Relaxed structures: P-3m1 La2O3(0001) on Pnma SrGd2O4(100)

6 cells of La2O3(0001) on 2 of SrGd2O4(100), with [1-100] along [010]; the film is strained by +1.8% and +1.5% in the plane and −2.1% along its normal. The learned potential PET-MAD placed the film on the substrate, for up to three pairs of terminations. DFT then relaxed up to 6 Å on each side of the interface, with the rest of the substrate held and the rest of the film rigid, and the same atoms of each slab alone.

The interface (32 Gd, 36 La, 118 O and 16 Sr atoms), relaxed in r2SCAN+rVV10:
202
Lattice="6.9009 0 0 0 11.9805 0 0 0 50.4" pbc="T T F"
Sr 0.867 7.939 6.715
Sr 4.317 7.939 6.715
O 2.589 9.642 6.949
O 6.04 9.642 6.949
O 2.587 6.229 7.628
O 6.037 6.229 7.628
Gd 0.861 10.694 8.159
Gd 4.311 10.694 8.159
O 0.863 0.871 8.339
O 4.314 0.871 8.339
Gd 0.864 4.712 8.36
Gd 4.314 4.712 8.36
O 2.589 3.558 8.949
O 6.04 3.558 8.949
O 0.864 8.555 9.141
O 4.314 8.555 9.141
Gd 2.588 1.353 9.601
Gd 6.039 1.353 9.601
O 2.588 11.008 9.704
O 6.039 11.008 9.704
Gd 2.589 7.381 9.767
Gd 6.04 7.381 9.767
O 0.861 5.789 10.224
O 4.311 5.789 10.224
O 0.863 2.147 11.118
O 4.314 2.147 11.118
Sr 2.587 4.106 11.504
Sr 6.038 4.106 11.504
Sr 0.864 10.271 11.456
Sr 4.314 10.271 11.456
O 2.587 8.071 11.848
O 6.038 8.071 11.848
O 2.588 11.764 12.656
O 6.038 11.764 12.656
Gd 0.863 7.316 13.135
Gd 4.313 7.316 13.135
Gd 0.863 1.348 13.219
Gd 4.313 1.348 13.219
O 0.863 5.039 13.239
O 4.313 5.039 13.239
O 2.588 2.597 13.86
O 6.038 2.597 13.86
O 0.863 9.384 14.074
O 4.313 9.384 14.074
O 2.588 6.941 14.695
O 6.038 6.941 14.695
Gd 2.588 10.633 14.714
Gd 6.038 10.633 14.714
Gd 2.588 4.664 14.799
Gd 6.038 4.664 14.799
O 0.863 0.216 15.278
O 4.313 0.216 15.278
O 0.863 3.839 16.121
O 4.313 3.839 16.121
Sr 2.588 1.79 16.48
Sr 6.038 1.79 16.48
Sr 0.863 7.78 16.481
Sr 4.313 7.78 16.481
O 2.588 9.829 16.84
O 6.038 9.829 16.84
O 2.588 6.207 17.683
O 6.038 6.207 17.683
Gd 0.863 4.642 18.247
Gd 4.313 4.642 18.247
Gd 0.863 10.654 18.162
Gd 4.313 10.654 18.162
O 0.863 0.951 18.266
O 4.313 0.951 18.266
O 2.588 3.394 18.887
O 6.038 3.394 18.887
O 0.863 8.587 19.102
O 4.313 8.587 19.102
Gd 2.588 7.338 19.742
Gd 6.038 7.338 19.742
O 2.588 11.03 19.722
O 6.038 11.03 19.722
Gd 2.588 1.326 19.826
Gd 6.038 1.326 19.826
O 0.863 5.774 20.305
O 4.313 5.774 20.305
O 0.868 2.131 21.139
O 4.31 2.145 21.117
Sr 2.593 4.22 21.46
Sr 4.317 10.132 21.528
Sr 0.875 10.19 21.546
Sr 6.014 4.224 21.564
O 2.62 8.154 21.89
O 5.983 8.176 21.898
O 2.566 11.725 22.824
O 6.077 11.705 22.761
Gd 0.852 7.299 23.122
Gd 0.848 1.334 23.223
Gd 4.337 1.278 23.185
O 0.845 5.021 23.238
O 4.334 5.121 23.337
Gd 4.276 7.416 23.445
O 2.623 2.563 23.816
O 6.016 2.635 23.813
O 4.272 9.52 24.176
O 0.93 9.392 24.257
Gd 2.596 4.65 24.723
O 2.395 6.885 24.743
O 6.155 6.978 24.721
Gd 6.06 4.756 24.949
Gd 6.063 10.546 24.898
Gd 2.602 10.714 24.936
O 4.381 0.327 25.303
O 0.798 0.269 25.388
O 0.95 3.618 26.089
O 4.274 3.916 26.138
Sr 2.599 1.847 26.245
Sr 6.003 1.855 26.164
La 0.733 7.526 26.614
O 6.272 9.518 27.016
O 6.397 5.655 27.297
O 2.795 10.915 27.355
O 2.833 7.107 27.66
La 4.178 5.186 28.225
La 4.085 8.981 28.297
La 0.668 11.053 28.446
O 6.312 1.225 28.463
O 2.913 2.841 28.537
La 0.667 3.838 28.477
La 4.049 0.79 28.969
O 5.522 3.914 29.695
O 5.156 10.699 29.73
O 4.932 7.332 29.884
O 1.833 9.39 29.879
O 1.81 0.525 29.965
O 1.837 5.094 30.087
La 6.637 1.124 31.316
La 2.975 3.3 31.295
La 2.893 7.118 31.303
O 4.246 1.17 31.433
La 6.395 5.244 31.434
La 6.307 9.072 31.364
La 2.854 10.934 31.451
O 0.694 3.118 31.981
O 0.625 7.193 32.049
O 4.086 5.162 32.073
O 4.076 9.058 32.118
O 0.555 11.079 32.1
O 6.391 1.132 33.832
O 2.94 3.129 33.832
O 6.391 5.126 33.832
O 2.94 7.122 33.832
O 6.391 9.119 33.832
O 2.94 11.116 33.832
La 4.089 1.132 34.463
La 0.639 3.129 34.463
La 4.089 5.126 34.463
La 0.639 7.122 34.463
La 4.089 9.119 34.463
La 0.639 11.116 34.463
O 1.789 1.131 35.918
O 5.24 3.128 35.918
O 1.789 5.124 35.918
O 5.24 7.121 35.918
O 1.789 9.118 35.918
O 5.24 11.115 35.918
La 6.394 1.132 37.374
La 2.944 3.129 37.374
La 6.394 5.126 37.374
La 2.944 7.122 37.374
La 6.394 9.119 37.374
La 2.944 11.116 37.374
O 4.092 1.132 38.006
O 0.641 3.128 38.006
O 4.092 5.125 38.006
O 0.641 7.122 38.006
O 4.092 9.119 38.006
O 0.641 11.115 38.006
O 6.395 1.134 39.769
O 2.944 3.13 39.769
O 6.395 5.127 39.769
O 2.944 7.124 39.769
O 6.395 9.121 39.769
O 2.944 11.117 39.769
La 4.089 1.13 40.416
La 0.638 3.127 40.416
La 4.089 5.124 40.416
La 0.638 7.121 40.416
La 4.089 9.117 40.416
La 0.638 11.114 40.416
O 1.796 1.139 41.87
O 5.247 3.136 41.87
O 1.796 5.132 41.87
O 5.247 7.129 41.87
O 1.796 9.126 41.87
O 5.247 11.123 41.87
La 6.403 1.129 43.374
La 2.952 3.126 43.374
La 6.403 5.122 43.374
La 2.952 7.119 43.374
La 6.403 9.116 43.374
La 2.952 11.113 43.374
O 4.101 1.13 43.964
O 0.65 3.127 43.964
O 4.101 5.123 43.964
O 0.65 7.12 43.964
O 4.101 9.117 43.964
O 0.65 11.114 43.964

The strained slab of P-3m1 La2O3(0001) alone (36 La and 54 O atoms), relaxed in r2SCAN+rVV10:
90
Lattice="6.9009 0 0 0 11.9805 0 0 0 30.24" pbc="T T F"
O 6.263 5.087 7.2
O 2.812 11.077 7.199
O 6.264 1.093 7.281
O 2.814 3.088 7.282
O 2.815 7.082 7.278
O 6.264 9.078 7.281
La 3.954 1.081 7.813
La 0.504 3.102 7.815
La 3.974 5.087 7.813
La 0.504 7.072 7.813
La 3.955 9.091 7.813
La 0.523 11.077 7.814
O 1.687 1.056 9.28
O 5.139 3.125 9.279
O 1.629 5.086 9.277
O 5.137 7.047 9.279
O 1.689 9.113 9.277
O 5.077 11.075 9.277
La 6.271 1.091 10.714
La 2.821 3.088 10.714
La 6.271 5.085 10.714
La 2.82 7.082 10.714
La 6.271 9.078 10.714
La 2.821 11.076 10.714
O 3.976 1.102 11.345
O 0.525 3.078 11.345
O 3.955 5.085 11.347
O 0.525 7.092 11.344
O 3.975 9.068 11.345
O 0.504 11.074 11.346
O 6.272 1.091 13.129
O 2.821 3.088 13.129
O 6.272 5.085 13.129
O 2.821 7.082 13.129
O 6.272 9.078 13.129
O 2.821 11.075 13.129
La 3.97 1.091 13.76
La 0.52 3.088 13.76
La 3.97 5.085 13.76
La 0.52 7.081 13.76
La 3.97 9.078 13.76
La 0.52 11.075 13.76
O 1.67 1.09 15.215
O 5.121 3.087 15.215
O 1.67 5.083 15.215
O 5.121 7.08 15.215
O 1.67 9.077 15.215
O 5.121 11.074 15.215
La 6.275 1.091 16.67
La 2.825 3.088 16.67
La 6.275 5.085 16.67
La 2.825 7.082 16.67
La 6.275 9.078 16.67
La 2.825 11.075 16.67
O 3.973 1.091 17.303
O 0.522 3.087 17.303
O 3.973 5.084 17.303
O 0.522 7.081 17.303
O 3.973 9.078 17.303
O 0.522 11.075 17.303
O 6.276 1.093 19.066
O 2.825 3.09 19.066
O 6.276 5.086 19.066
O 2.825 7.083 19.066
O 6.276 9.08 19.066
O 2.825 11.076 19.066
La 3.97 1.089 19.713
La 0.519 3.086 19.713
La 3.97 5.083 19.713
La 0.519 7.08 19.713
La 3.97 9.076 19.713
La 0.519 11.073 19.713
O 1.677 1.098 21.167
O 5.128 3.095 21.167
O 1.677 5.091 21.167
O 5.128 7.088 21.167
O 1.677 9.085 21.167
O 5.128 11.082 21.167
La 6.284 1.088 22.671
La 2.833 3.085 22.671
La 6.284 5.081 22.671
La 2.833 7.078 22.671
La 6.284 9.075 22.671
La 2.833 11.072 22.671
O 3.982 1.089 23.261
O 0.531 3.086 23.261
O 3.982 5.083 23.261
O 0.531 7.079 23.261
O 3.982 9.076 23.261
O 0.531 11.073 23.261
